Relaxed crystal structures

Cs4Ag3F12 (Im-3), relaxed in PBE:
{"group": "Im-3", "cell": {"a": 9.311}, "sites": [["Cs", "8c", 0.25, 0.25, 0.25], ["Ag", "6b", 0, 0.5, 0.5], ["F", "12d", 0.2871, 0, 0], ["F", "12e", 0.2179, 0, 0.5]]}

Cs4Ag3F8 (I4/mmm), relaxed in PBE:
{"group": "I4/mmm", "cell": {"a": 9.718, "c": 8.001}, "sites": [["Ag", "2a", 0, 0, 0], ["Ag", "4c", 0, 0.5, 0], ["Cs", "8f", 0.25, 0.25, 0.25], ["F", "8i", 0.2198, 0, 0], ["F", "8j", 0.2134, 0.5, 0]]}

Cs5Ag2F8 (Immm), relaxed in PBE:
{"group": "Immm", "cell": {"a": 8.621, "b": 8.239, "c": 11.43}, "sites": [["Ag", "2a", 0, 0, 0], ["Ag", "2b", 0.5, 0, 0], ["Cs", "2d", 0, 0.5, 0], ["Cs", "8k", 0.25, 0.25, 0.25], ["F", "8n", 0.1701, 0.1913, 0], ["F", "4i", 0, 0, 0.2469], ["F", "4j", 0.5, 0, 0.1894]]}

Rb5Ag2F8 (Immm), relaxed in PBE:
{"group": "Immm", "cell": {"a": 8.034, "b": 7.879, "c": 10.909}, "sites": [["Ag", "2a", 0, 0, 0], ["Ag", "2b", 0.5, 0, 0], ["Rb", "2d", 0, 0.5, 0], ["Rb", "8k", 0.25, 0.25, 0.25], ["F", "8n", 0.1849, 0.1995, 0], ["F", "4i", 0, 0, 0.2448], ["F", "4j", 0.5, 0, 0.2063]]}

Cs3Ag2Cd3F12 (P1), relaxed in PBE:
{"group": "P1", "cell": {"a": 7.861, "b": 7.871, "c": 7.886, "alpha": 110.84, "beta": 110.26, "gamma": 107.03}, "sites": [["Ag", "1a", 0, 0, 0], ["Ag", "1a", 0.5025, 0.3939, 0.3935], ["Cd", "1a", 0.011, 0.505, 0.504], ["Cd", "1a", 0.5012, -0.0039, 0.5042], ["Cd", "1a", 0.5062, 0.5051, -0.0008], ["Cs", "1a", 0.5067, -0.013, -0.0106], ["Cs", "1a", 0.0036, 0.5048, 0.0037], ["Cs", "1a", 0.0021, 0.0029, 0.5035], ["F", "1a", -0.0069, 0.2377, 0.2388], ["F", "1a", 0.0167, 0.7697, 0.7676], ["F", "1a", 0.2572, 0.0211, 0.2546], ["F", "1a", 0.7698, 0.0132, 0.7597], ["F", "1a", 0.2919, 0.2908, 0.0391], ["F", "1a", 0.7518, 0.7403, 0.02], ["F", "1a", 0.2357, 0.4918, 0.7497], ["F", "1a", 0.7531, 0.5014, 0.2692], ["F", "1a", 0.5001, 0.2377, 0.7521], ["F", "1a", 0.5054, 0.7681, 0.2519], ["F", "1a", 0.2457, 0.7519, 0.4977], ["F", "1a", 0.7416, 0.2669, 0.5039]]}

Cs5Ag2F8 (C2/m), relaxed in PBE:
{"group": "C2/m", "cell": {"a": 12.39, "b": 11.763, "c": 8.364, "beta": 136.12}, "sites": [["Ag", "2a", 0, 0, 0], ["Ag", "2c", 0, 0, 0.5], ["Cs", "2d", 0, 0.5, 0.5], ["Cs", "4e", 0.25, 0.25, 0], ["Cs", "4f", 0.25, 0.25, 0.5], ["F", "4g", 0, 0.1821, 0], ["F", "4h", 0, 0.2621, 0.5], ["F", "4i", 0.2061, 0, 0.357], ["F", "4i", 0.1894, 0, 0.8674]]}

Cs5Ag2F8 (Immm), relaxed in PBE:
{"group": "Immm", "cell": {"a": 8.632, "b": 8.345, "c": 11.95}, "sites": [["Ag", "2a", 0, 0, 0], ["Ag", "2c", 0.5, 0.5, 0], ["Cs", "2d", 0, 0.5, 0], ["Cs", "8k", 0.25, 0.25, 0.25], ["F", "8n", 0.1679, 0.1829, 0], ["F", "4i", 0, 0, 0.3271], ["F", "4j", 0.5, 0, 0.2646]]}

Cs2AgFeF6 (Fm-3m), relaxed in PBE:
{"group": "Fm-3m", "cell": {"a": 9.009}, "sites": [["Fe", "4a", 0, 0, 0], ["Ag", "4b", 0.5, 0.5, 0.5], ["Cs", "8c", 0.25, 0.25, 0.25], ["F", "24e", 0.2198, 0, 0]]}
